Relaxed structures from a DFT study of an O vacancy holding one H in amorphous InGaZnO4 (cooled at 270 K/ps)

They can include metastable forms and reference structures, such as a clean host or a free molecule. Learned potentials proposed many of the starting structures, and made any amorphous part.

A periodic cell (24 Ga, 1 H, 24 In, 95 O and 24 Zn atoms, charge +1), relaxed in r2SCAN:
168
Lattice="12.9055 0 0 0 12.9055 0 0 0 12.9055" pbc="T T T"
Zn 11.801 1.948 0.085
O 6.122 9.661 0.117
Zn 11.049 11.149 0.087
Ga 4.056 2.839 0.343
In 10.256 7.699 0.288
O 0.546 0.922 0.462
O 3.014 9.92 0.643
In 3.69 6.297 0.71
In 0.466 6.952 0.806
Zn 1.431 11.321 0.766
O 12.653 10.511 0.888
O 5.5 12.474 0.948
O 10.662 5.69 0.957
O 8.087 3.959 1.148
O 1.185 4.987 1.09
O 9.272 11.258 1.206
O 8.508 8.545 1.262
In 9.614 0.464 1.629
O 5.513 2.673 1.565
O 10.677 2.453 1.709
Zn 9.838 4.196 1.837
O 3 2.298 1.948
O 11.764 7.899 1.9
In 6.54 8.608 1.936
Ga 1.429 1.233 2.049
O 4.621 7.774 2.088
O 1.92 7.646 2.247
Ga 3.181 8.997 2.222
O 1.958 12.402 2.305
Ga 6.885 3.573 2.378
O 3.815 5.138 2.446
Zn 12.245 9.696 2.562
Zn 6.456 11.986 2.603
Zn 9.057 9.962 2.715
In 2.011 4.161 2.859
O 8.035 0.188 2.96
O 11.218 0.224 3.074
O 0.619 2.559 3.055
Zn 10.745 6.648 3.053
In 4.686 1.758 3.238
O 7.075 10.217 3.232
O 6.596 5.085 3.427
O 9.554 5.117 3.619
In 11.565 2.246 3.693
In 4.857 6.322 3.736
O 3.616 9.879 3.74
O 10.705 10.213 3.83
O 4.91 12.679 3.81
O 6.586 7.567 3.939
O 6.819 2.483 3.951
O 9.253 7.734 3.973
O 0.686 9.432 3.984
In 2.915 11.8 4.001
Ga 8.063 6.249 4.083
In 1.153 7.422 4.149
Ga 11.014 11.955 4.426
Ga 8.105 1.157 4.499
O 1.766 5.486 4.521
O 9.589 2.264 4.574
O 12.05 7.072 4.593
O 4.194 3.095 4.737
O 2.356 0.676 4.925
In 6.819 9.207 5.231
O 12.722 11.913 5.222
O 11.678 4.126 5.302
In 6.047 3.983 5.377
H 2.982 7.996 5.447
In 10.381 8.634 5.479
In 9.536 4.037 5.648
Ga 0.446 10.23 5.608
O 12.569 1.798 5.707
O 4.736 5.71 5.749
Zn 5.455 12.264 5.66
O 9.891 12.711 5.663
O 7.871 5.347 5.776
O 7.19 0.277 5.881
Ga 0.826 0.375 5.906
Ga 11.895 5.861 5.939
Ga 3.539 9.498 5.867
O 8.639 9.833 5.924
O 5.19 10.357 5.925
Zn 3.301 2.002 6.037
O 2.196 10.758 5.97
Zn 2.751 5.144 6.152
Ga 0.2 3.386 6.625
O 12.053 9.372 6.571
Zn 10.743 1.275 6.683
O 10.381 6.629 6.705
O 2.159 3.358 6.871
In 8.622 11.647 6.923
O 4.657 0.615 7.033
O 6.626 2.953 7.022
O 6.594 7.895 6.995
O 0.274 5.237 7.096
O 9.861 2.863 7.346
Zn 8.183 6.467 7.361
O 1.618 0.518 7.587
Ga 6.495 1.193 7.616
In 4.882 6.907 7.65
O 3.636 8.833 7.846
O 11.866 0.283 7.919
O 3.067 6.01 7.921
Ga 3.331 0.279 8.312
O 7.442 12.634 8.345
O 12.633 2.945 8.437
Zn 11.472 9.825 8.36
O 9.816 10.898 8.424
Zn 10.653 6.832 8.631
Zn 2.176 7.744 8.633
O 8.731 7.877 8.609
Ga 0.307 1.231 8.745
Zn 6.744 3.783 8.84
Zn 2.954 4 8.762
O 8.149 5.093 8.789
Ga 7.072 8.596 8.851
O 6.186 10.302 8.884
Ga 0.258 5.28 8.999
O 0.516 7.086 9.014
Ga 4.353 10.033 9.116
O 3.236 11.513 9.067
In 10.494 3.192 9.282
O 3.326 1.757 9.36
O 6.42 1.877 9.394
O 11.354 5.185 9.521
O 5.708 7.476 9.547
In 10.817 12.319 9.509
O 4.758 4.136 9.567
O 11.168 8.383 9.559
O 12.308 10.927 9.808
Ga 7.008 11.734 9.885
O 10.186 1.275 10.037
O 1.571 4.524 10.008
Ga 4.837 2.325 10.193
In 1.381 11.264 10.175
O 0.75 0.468 10.339
O 1.601 9.195 10.315
Zn 9.472 8.52 10.441
Zn 12.809 8.154 10.539
Ga 8.377 5.364 10.6
O 7.508 8.975 10.839
O 4.351 9.538 10.95
O 8.459 11.734 11.025
O 9.507 3.863 11.103
O 5.731 12.271 11.14
O 6.909 4.489 11.236
Zn 5.145 5.261 11.164
O 9.407 6.657 11.382
Ga 5.825 8.35 11.395
Zn 9.2 0.615 11.51
In 11.11 5.143 11.811
Zn 2.7 8.753 11.818
Ga 1.663 0.828 11.888
O 5.183 2.021 11.968
O 12.389 3.497 11.963
In 1.514 4.163 12.043
O 12.157 7.048 12.024
O 2.416 12.001 12.003
O 2.565 2.347 12.116
O 10.175 9.511 12.1
Zn 7.88 3.211 12.306
O 5.247 6.876 12.273
O 2.172 7.077 12.444
Ga 6.237 0.603 12.503
O 3.764 4.524 12.496
In 8.207 10.225 12.549
In 4.513 11.115 12.526
O 10.735 0.233 12.72
O 7.916 1.291 12.765

A periodic cell (24 Ga, 1 H, 24 In, 95 O and 24 Zn atoms, charge +1), relaxed in HSE06:
168
Lattice="12.9055 0 0 0 12.9055 0 0 0 12.9055" pbc="T T T"
Zn 11.796 1.936 0.084
O 6.118 9.642 0.125
Zn 11.033 11.125 0.106
In 10.24 7.672 0.297
O 0.554 0.919 0.438
Ga 4.054 2.837 0.36
O 3.017 9.939 0.649
In 3.702 6.301 0.712
In 0.469 6.955 0.798
Zn 1.417 11.345 0.767
O 10.631 5.676 0.933
O 12.648 10.511 0.904
O 5.523 12.449 0.921
O 1.162 4.992 1.075
O 8.072 3.92 1.15
O 9.251 11.251 1.197
O 8.499 8.525 1.28
In 9.608 0.451 1.617
O 5.487 2.682 1.604
O 10.662 2.439 1.71
Zn 9.819 4.191 1.831
O 11.759 7.871 1.896
In 6.537 8.616 1.949
Ga 1.426 1.255 2.024
O 2.989 2.324 1.972
O 4.619 7.788 2.101
O 1.898 7.67 2.249
Ga 3.173 9.004 2.22
O 1.955 12.431 2.297
Ga 6.875 3.575 2.388
O 3.784 5.173 2.46
Zn 12.243 9.67 2.568
Zn 6.455 12 2.6
Zn 9.048 9.97 2.709
In 1.981 4.183 2.833
O 8.034 0.213 2.948
O 0.591 2.58 3.01
O 11.192 0.213 3.076
Zn 10.737 6.649 3.078
O 7.07 10.219 3.234
In 4.664 1.786 3.271
O 6.591 5.088 3.434
O 9.544 5.114 3.612
In 11.561 2.221 3.668
In 4.87 6.325 3.731
O 3.581 9.919 3.723
O 10.695 10.215 3.831
O 4.899 12.708 3.808
O 6.591 7.57 3.942
O 6.83 2.503 3.966
O 9.25 7.724 4.013
O 0.671 9.407 4.004
In 2.903 11.836 3.989
Ga 8.064 6.242 4.095
In 1.129 7.407 4.131
Ga 11.014 11.95 4.433
Ga 8.103 1.171 4.49
O 1.752 5.486 4.504
O 9.607 2.253 4.59
O 12.047 7.067 4.602
O 4.214 3.082 4.792
O 2.329 0.681 4.922
In 6.838 9.203 5.234
O 12.728 11.918 5.215
O 11.655 4.155 5.33
In 6.056 3.983 5.394
H 3.059 7.987 5.41
In 10.371 8.654 5.488
In 9.54 4.024 5.648
Ga 0.443 10.235 5.607
O 12.594 1.841 5.671
O 4.751 5.717 5.735
Zn 5.474 12.267 5.652
O 9.921 12.706 5.689
O 7.89 5.328 5.776
Ga 3.545 9.517 5.81
O 7.211 0.281 5.875
Ga 0.803 0.387 5.926
O 8.636 9.853 5.944
O 5.204 10.35 5.889
Ga 11.874 5.884 5.962
O 2.193 10.755 5.957
Zn 3.264 1.992 6.064
Zn 2.777 5.136 6.116
Ga 0.202 3.422 6.613
O 12.037 9.391 6.561
Zn 10.774 1.303 6.654
O 10.378 6.671 6.723
O 2.159 3.392 6.884
In 8.635 11.667 6.936
O 4.675 0.602 7.042
O 6.626 2.95 7.03
O 6.608 7.89 6.99
O 0.266 5.263 7.098
O 9.884 2.872 7.357
Zn 8.188 6.473 7.366
O 1.7 0.581 7.556
Ga 6.491 1.191 7.619
In 4.875 6.954 7.613
O 11.998 0.353 7.848
O 3.629 8.825 7.828
O 3.087 6.027 7.896
Ga 3.376 0.233 8.326
O 7.404 12.607 8.334
O 12.663 2.981 8.437
Zn 11.454 9.823 8.361
O 9.875 10.996 8.419
Zn 2.167 7.743 8.631
O 8.729 7.897 8.62
Ga 0.421 1.299 8.729
Zn 10.656 6.838 8.651
Zn 2.969 4.139 8.771
O 8.108 5.112 8.792
Zn 6.729 3.771 8.855
Ga 7.065 8.581 8.872
O 6.175 10.278 8.898
Ga 0.246 5.267 9.001
O 0.516 7.069 9.025
O 3.228 11.46 9.04
Ga 4.35 9.987 9.12
In 10.518 3.175 9.287
O 6.404 1.867 9.394
In 10.975 12.387 9.423
O 3.324 1.621 9.466
O 11.348 5.175 9.521
O 5.67 7.491 9.527
O 4.738 4.095 9.593
O 11.168 8.395 9.57
O 12.367 10.939 9.749
Ga 6.964 11.726 9.883
O 10.221 1.252 10.022
O 1.562 4.537 10.027
Ga 4.823 2.287 10.209
In 1.413 11.252 10.17
O 0.739 0.476 10.32
O 1.603 9.187 10.328
Zn 12.809 8.137 10.543
Zn 9.468 8.501 10.458
Ga 8.385 5.345 10.592
O 7.492 8.929 10.856
O 4.35 9.527 10.962
O 9.519 3.852 11.08
O 8.368 11.694 11.059
O 5.673 12.279 11.116
O 6.923 4.473 11.233
Zn 5.154 5.215 11.201
O 9.412 6.635 11.377
Ga 5.811 8.33 11.398
Zn 9.212 0.525 11.471
In 11.107 5.137 11.81
Zn 2.69 8.771 11.84
Ga 1.672 0.827 11.859
O 5.184 2.023 11.991
O 12.384 3.5 11.967
O 12.158 7.03 12.033
O 2.4 11.995 11.986
In 1.504 4.147 12.051
O 10.152 9.48 12.125
O 2.554 2.346 12.152
Zn 7.889 3.186 12.298
O 5.249 6.857 12.277
Ga 6.237 0.586 12.476
O 3.754 4.52 12.523
O 2.187 7.093 12.477
In 4.523 11.102 12.526
In 8.19 10.192 12.556
O 10.723 0.215 12.724
O 7.918 1.265 12.704

A periodic cell (24 Ga, 24 In, 96 O and 24 Zn atoms), relaxed in r2SCAN:
168
Lattice="12.9055 0 0 0 12.9055 0 0 0 12.9055" pbc="T T T"
Zn 11.789 1.95 0.064
O 6.109 9.653 0.11
Zn 11.034 11.135 0.091
In 10.235 7.688 0.288
O 0.544 0.931 0.41
Ga 4.042 2.839 0.351
O 2.981 9.917 0.598
Zn 1.42 11.336 0.733
In 3.701 6.307 0.786
In 0.454 6.952 0.819
O 10.653 5.679 0.936
O 12.648 10.512 0.881
O 5.505 12.458 0.932
O 8.057 3.997 1.14
O 1.146 4.979 1.119
O 9.27 11.255 1.199
O 8.489 8.538 1.264
In 9.606 0.463 1.616
O 5.496 2.732 1.577
O 10.652 2.454 1.69
Zn 9.816 4.203 1.828
O 2.991 2.31 1.948
O 11.726 7.903 1.882
Ga 1.412 1.248 2.001
In 6.521 8.621 1.957
O 4.609 7.819 2.085
O 1.904 7.669 2.225
Ga 3.16 9.027 2.202
O 1.941 12.424 2.269
Ga 6.843 3.677 2.383
O 3.764 5.234 2.584
Zn 12.284 9.668 2.56
Zn 6.452 11.993 2.6
Zn 9.073 9.954 2.709
O 8.027 0.211 2.949
In 1.991 4.16 2.885
O 0.592 2.548 3.017
O 11.207 0.231 3.069
Zn 10.753 6.663 3.077
In 4.692 1.795 3.242
O 7.105 10.238 3.226
O 6.532 5.154 3.452
O 9.537 5.142 3.599
O 3.686 10.011 3.625
In 11.554 2.257 3.679
O 10.724 10.213 3.818
O 4.924 12.721 3.804
O 6.832 2.529 3.933
In 4.708 6.503 3.926
O 6.561 7.606 3.971
O 9.241 7.749 3.984
O 0.717 9.417 3.96
In 2.907 11.867 3.973
Ga 8.025 6.267 4.077
In 1.301 7.4 4.199
Ga 11.035 11.952 4.419
Ga 8.094 1.194 4.478
O 9.595 2.275 4.586
O 1.615 5.356 4.58
O 12.115 7.11 4.572
O 4.201 3.075 4.767
O 2.345 0.709 4.924
O 3.253 7.748 5.12
In 6.884 9.23 5.24
O 12.756 11.913 5.196
O 11.677 4.14 5.273
In 6.063 3.983 5.379
In 10.425 8.633 5.466
In 9.556 4.067 5.645
Ga 0.487 10.223 5.574
Zn 5.481 12.271 5.642
O 12.586 1.825 5.699
Ga 3.61 9.484 5.657
O 9.94 12.711 5.677
O 7.892 5.357 5.772
O 7.215 0.29 5.871
Ga 0.82 0.387 5.908
O 4.793 5.597 5.873
Ga 11.945 5.875 5.889
O 8.697 9.851 5.946
O 5.237 10.367 5.886
O 2.252 10.722 5.905
Zn 3.298 2.007 6.069
Zn 2.768 5.152 6.132
Ga 0.224 3.405 6.621
O 12.081 9.402 6.563
Zn 10.763 1.299 6.672
O 10.421 6.637 6.671
O 2.172 3.364 6.92
In 8.657 11.672 6.936
O 4.668 0.605 7.037
O 6.653 2.942 7.029
O 6.603 7.908 6.987
O 0.255 5.236 7.109
O 9.889 2.885 7.343
Zn 8.155 6.465 7.36
O 1.656 0.516 7.571
Ga 6.498 1.192 7.619
In 4.844 6.942 7.593
O 3.62 8.809 7.796
O 11.923 0.311 7.889
O 3.035 6.018 7.93
Ga 3.357 0.214 8.309
Zn 11.468 9.829 8.348
O 7.425 12.621 8.341
O 12.65 2.957 8.442
O 9.848 10.948 8.45
Zn 10.662 6.848 8.592
Zn 2.146 7.758 8.575
O 8.729 7.868 8.601
Ga 0.368 1.257 8.729
Zn 2.943 4.143 8.765
O 8.098 5.095 8.785
Ga 7.06 8.58 8.842
Zn 6.701 3.771 8.857
O 6.17 10.285 8.876
Ga 0.238 5.298 9.003
O 0.487 7.106 8.989
O 3.218 11.444 9.034
Ga 4.337 9.968 9.083
In 10.511 3.189 9.284
O 6.379 1.864 9.399
O 3.287 1.573 9.489
O 11.335 5.197 9.517
O 5.68 7.475 9.521
In 10.915 12.354 9.5
O 4.703 4.084 9.608
O 11.152 8.391 9.551
O 12.336 10.906 9.796
Ga 6.969 11.719 9.877
O 10.17 1.266 10.016
O 1.545 4.556 10.031
Ga 4.787 2.271 10.209
In 1.401 11.248 10.182
O 0.691 0.46 10.335
O 1.592 9.178 10.332
Zn 9.458 8.506 10.437
Zn 12.795 8.16 10.536
Ga 8.361 5.354 10.589
O 7.493 8.949 10.831
O 4.338 9.514 10.935
O 9.494 3.857 11.09
O 8.386 11.723 11.051
O 5.683 12.278 11.115
O 6.891 4.477 11.225
Zn 5.118 5.232 11.2
O 9.387 6.648 11.378
Ga 5.808 8.327 11.381
Zn 9.185 0.579 11.483
Ga 1.674 0.858 11.833
In 11.097 5.146 11.801
Zn 2.701 8.692 11.811
O 12.381 3.503 11.948
O 5.172 2.015 11.989
O 12.155 7.048 12.02
O 2.419 12.027 11.98
O 2.55 2.385 12.112
In 1.505 4.21 12.069
O 10.153 9.501 12.096
Zn 7.858 3.208 12.313
O 5.227 6.866 12.275
Ga 6.231 0.585 12.484
O 2.177 7.018 12.454
In 4.501 11.099 12.508
O 3.76 4.54 12.561
In 8.185 10.206 12.553
O 10.723 0.227 12.7
O 7.908 1.287 12.741

A periodic cell (24 Ga, 1 H, 24 In, 95 O and 24 Zn atoms, net moment 1 μB), relaxed in r2SCAN:
168
Lattice="12.9055 0 0 0 12.9055 0 0 0 12.9055" pbc="T T T"
Zn 11.06 11.206 0.023
Zn 11.809 2.017 0.11
O 6.163 9.664 0.068
Ga 4.037 2.837 0.342
In 10.283 7.735 0.262
O 0.554 1.002 0.453
O 3.018 9.925 0.645
In 3.801 6.308 0.772
In 0.514 7.011 0.808
O 12.658 10.565 0.807
Zn 1.467 11.324 0.754
O 5.505 12.46 0.948
O 1.092 4.994 1.047
O 10.607 5.719 0.953
O 9.27 11.319 1.126
O 8.039 4.015 1.163
O 8.549 8.608 1.225
O 5.479 2.711 1.582
In 9.664 0.492 1.675
O 10.667 2.494 1.744
O 2.968 2.344 1.938
Zn 9.801 4.218 1.853
O 11.775 7.925 1.864
In 6.58 8.636 1.911
Ga 1.394 1.26 2.067
O 4.662 7.833 2.069
Ga 3.172 8.996 2.22
O 1.956 7.606 2.304
O 1.946 12.44 2.285
Ga 6.827 3.644 2.395
Zn 12.252 9.755 2.484
O 3.8 5.223 2.575
Zn 6.455 12.038 2.618
Zn 9.027 10.084 2.662
In 1.942 4.225 2.783
O 8.06 0.227 2.977
O 0.59 2.594 3.046
Zn 10.764 6.647 3.026
O 11.263 0.282 3.123
O 7.072 10.26 3.196
In 4.628 1.827 3.26
O 6.531 5.129 3.465
O 9.567 5.109 3.64
O 3.578 9.915 3.713
O 10.679 10.29 3.733
In 11.555 2.314 3.76
O 4.902 12.75 3.806
In 4.809 6.502 3.882
O 6.67 7.589 3.897
O 0.643 9.492 3.856
O 6.775 2.506 3.95
O 9.303 7.711 3.959
In 2.91 11.845 3.978
Ga 8.079 6.244 4.079
In 1.157 7.457 4.225
Ga 8.106 1.218 4.509
O 1.643 5.405 4.51
Ga 11.1 11.97 4.452
O 12.028 7.074 4.609
O 9.574 2.331 4.68
O 4.155 3.12 4.833
O 2.336 0.758 4.874
H 4.161 7.949 5.054
In 6.782 9.193 5.232
O 11.78 4.056 5.28
In 10.431 8.76 5.317
O 12.768 11.813 5.263
In 6.094 4.003 5.398
Ga 0.624 10.086 5.595
Zn 5.47 12.255 5.637
O 9.902 12.702 5.643
Zn 2.946 4.673 5.729
O 12.582 1.727 5.756
In 9.608 4.149 5.78
O 7.832 5.35 5.767
Ga 3.53 9.472 5.756
O 8.632 9.833 5.839
Ga 0.856 0.301 5.88
O 7.185 0.304 5.873
O 4.681 5.587 5.89
Ga 11.995 5.802 5.899
O 5.21 10.386 5.886
O 2.32 10.947 5.888
O 1.819 8.393 6.01
Zn 3.369 1.866 6.094
O 12.009 9.407 6.509
Zn 10.706 1.282 6.684
Ga 0.216 3.326 6.658
O 10.362 6.164 6.709
O 2.204 3.277 6.915
In 8.617 11.626 6.862
O 6.596 2.932 7.047
O 6.568 7.891 7.012
O 4.642 0.561 7.066
O 0.336 5.2 7.124
O 9.905 2.884 7.414
Zn 8.063 6.466 7.352
O 1.575 0.444 7.602
Ga 6.513 1.175 7.623
In 4.807 6.905 7.735
O 3.689 8.85 7.799
O 11.719 0.203 7.946
Zn 1.907 7.934 7.875
Ga 3.285 0.155 8.309
Zn 11.453 9.823 8.31
O 7.497 12.639 8.327
O 9.712 10.778 8.401
O 12.677 2.852 8.454
Zn 10.574 6.718 8.551
O 8.767 7.86 8.554
Ga 0.193 1.085 8.735
Zn 2.83 3.53 8.833
O 8.074 5.114 8.786
Ga 7.106 8.614 8.822
Zn 6.69 3.78 8.856
O 6.191 10.316 8.878
Ga 0.338 5.347 9.002
O 0.877 7.085 9.09
Ga 4.353 9.998 9.119
O 3.182 11.44 9.122
In 10.6 3.178 9.335
O 3.343 1.63 9.389
O 6.425 1.845 9.41
O 11.262 8.256 9.415
In 10.608 12.243 9.524
O 4.658 4.059 9.581
O 11.454 5.19 9.551
O 5.77 7.497 9.581
O 12.212 10.951 9.769
Ga 7.059 11.725 9.861
O 1.634 4.5 9.965
O 10.225 1.277 10.075
Ga 4.853 2.262 10.223
In 1.283 11.29 10.267
O 0.739 0.465 10.363
Zn 9.566 8.51 10.358
Zn 12.852 8.136 10.501
Ga 8.362 5.369 10.586
O 1.451 9.32 10.604
O 7.566 9.007 10.794
O 4.361 9.514 10.951
O 8.571 11.788 10.952
O 9.51 3.89 11.1
Zn 5.107 5.242 11.149
O 6.885 4.469 11.201
O 5.816 12.239 11.156
O 9.414 6.671 11.341
Ga 5.874 8.35 11.384
Zn 9.224 0.711 11.56
In 11.114 5.171 11.82
Zn 2.736 8.698 11.808
Ga 1.676 0.87 11.895
O 12.393 3.522 11.926
O 5.162 1.971 11.998
In 1.525 4.227 12.022
O 12.193 7.045 12.014
O 10.214 9.524 12.02
O 2.461 12.07 12.036
O 2.574 2.404 12.055
Zn 7.86 3.248 12.326
O 5.307 6.859 12.263
Ga 6.258 0.584 12.523
O 2.251 7.034 12.497
In 8.246 10.237 12.482
In 4.518 11.103 12.514
O 3.782 4.543 12.552
O 10.754 0.299 12.755
O 7.907 1.33 12.785

A periodic cell (24 Ga, 1 H, 24 In, 95 O and 24 Zn atoms, net moment 1 μB), relaxed in HSE06:
168
Lattice="12.9055 0 0 0 12.9055 0 0 0 12.9055" pbc="T T T"
Zn 11.044 11.186 0.046
Zn 11.804 2.017 0.129
O 6.164 9.655 0.069
Ga 4.034 2.839 0.347
In 10.27 7.705 0.268
O 0.556 1.006 0.455
O 3.03 9.942 0.665
In 3.812 6.304 0.762
In 0.515 7 0.813
O 12.65 10.571 0.827
Zn 1.463 11.329 0.769
O 10.587 5.703 0.912
O 5.521 12.445 0.924
O 1.093 4.99 1.031
O 9.254 11.32 1.116
O 8.032 3.978 1.17
O 8.541 8.59 1.241
O 5.458 2.717 1.6
In 9.673 0.489 1.681
O 10.66 2.496 1.759
O 2.962 2.357 1.949
Zn 9.787 4.23 1.851
O 11.76 7.894 1.864
In 6.573 8.643 1.913
Ga 1.393 1.274 2.068
O 4.662 7.836 2.067
Ga 3.163 8.982 2.223
O 1.925 7.619 2.325
O 1.941 12.457 2.293
Ga 6.814 3.646 2.397
Zn 12.241 9.728 2.484
O 3.79 5.244 2.566
Zn 9.009 10.099 2.649
Zn 6.461 12.052 2.606
In 1.935 4.241 2.767
O 8.068 0.248 2.972
O 0.579 2.612 3.029
O 11.249 0.301 3.139
Zn 10.763 6.665 3.074
O 7.06 10.261 3.187
In 4.614 1.838 3.269
O 6.532 5.132 3.465
O 9.567 5.128 3.632
O 3.539 9.917 3.712
O 10.661 10.316 3.729
In 11.554 2.329 3.757
O 4.896 12.765 3.797
In 4.82 6.502 3.868
O 6.676 7.592 3.895
O 0.607 9.475 3.87
O 6.772 2.517 3.951
O 9.303 7.712 4.025
In 2.912 11.853 3.969
Ga 8.079 6.24 4.092
In 1.148 7.453 4.243
Ga 8.099 1.24 4.502
O 1.652 5.404 4.493
Ga 11.101 11.985 4.458
O 12.033 7.068 4.639
O 9.576 2.338 4.696
O 4.166 3.11 4.842
O 2.337 0.754 4.865
H 4.152 7.939 5.037
In 6.78 9.187 5.234
O 11.767 4.057 5.287
In 10.413 8.827 5.314
O 12.77 11.826 5.257
In 6.093 4.005 5.395
Ga 0.615 10.095 5.588
Zn 5.477 12.259 5.628
O 12.611 1.752 5.74
Zn 2.959 4.678 5.712
Ga 3.518 9.485 5.741
O 9.924 12.702 5.67
In 9.608 4.138 5.807
O 7.84 5.328 5.764
O 8.607 9.868 5.846
Ga 0.86 0.307 5.877
O 7.195 0.31 5.864
O 4.697 5.591 5.86
Ga 11.97 5.798 5.917
O 5.207 10.381 5.856
O 2.308 10.955 5.872
O 1.817 8.403 6.007
Zn 3.35 1.866 6.098
O 11.991 9.429 6.498
Zn 10.739 1.3 6.667
Ga 0.23 3.343 6.653
O 10.346 6.108 6.748
O 2.214 3.302 6.917
In 8.613 11.65 6.866
O 6.59 2.929 7.034
O 6.578 7.888 7.007
O 4.65 0.56 7.064
O 0.329 5.208 7.123
Zn 8.073 6.469 7.347
O 9.922 2.879 7.434
O 1.628 0.479 7.578
Ga 6.503 1.177 7.617
In 4.811 6.925 7.705
O 3.689 8.857 7.792
O 11.805 0.248 7.911
Zn 1.913 7.929 7.867
Ga 3.314 0.151 8.319
Zn 11.44 9.809 8.315
O 7.453 12.618 8.314
O 9.743 10.845 8.39
O 12.7 2.867 8.453
Zn 10.571 6.697 8.581
O 8.767 7.878 8.552
Ga 0.269 1.12 8.723
Zn 2.849 3.541 8.842
Zn 6.681 3.781 8.839
O 8.046 5.132 8.789
Ga 7.1 8.597 8.836
O 6.187 10.295 8.895
Ga 0.351 5.342 9.003
O 0.891 7.076 9.089
Ga 4.353 9.981 9.126
O 3.186 11.431 9.114
In 10.626 3.157 9.343
O 3.363 1.629 9.389
O 6.426 1.849 9.398
O 11.263 8.25 9.418
In 10.709 12.284 9.454
O 4.671 4.051 9.587
O 11.474 5.172 9.557
O 5.735 7.509 9.565
O 12.253 10.965 9.725
Ga 7.028 11.721 9.861
O 1.636 4.495 9.978
O 10.239 1.252 10.073
Ga 4.866 2.26 10.227
O 0.769 0.465 10.347
In 1.305 11.287 10.262
Zn 9.564 8.488 10.37
Zn 12.857 8.117 10.504
Ga 8.371 5.346 10.581
O 1.434 9.331 10.634
O 7.555 8.962 10.807
O 4.357 9.513 10.96
O 8.5 11.744 10.98
O 9.528 3.878 11.074
O 5.763 12.25 11.13
O 6.901 4.469 11.217
Zn 5.12 5.226 11.161
O 9.428 6.649 11.323
Ga 5.86 8.339 11.381
Zn 9.229 0.621 11.547
In 11.121 5.165 11.81
Zn 2.723 8.725 11.835
Ga 1.674 0.859 11.9
O 12.391 3.519 11.933
O 5.157 1.974 12.003
In 1.515 4.197 12.024
O 12.203 7.028 12.025
O 10.198 9.492 12.042
O 2.446 12.06 12.036
O 2.567 2.391 12.074
Zn 7.87 3.229 12.323
O 5.308 6.851 12.264
Ga 6.251 0.574 12.494
O 2.263 7.066 12.543
In 8.237 10.207 12.483
In 4.526 11.094 12.516
O 3.772 4.538 12.553
O 7.898 1.313 12.729
O 10.745 0.293 12.773
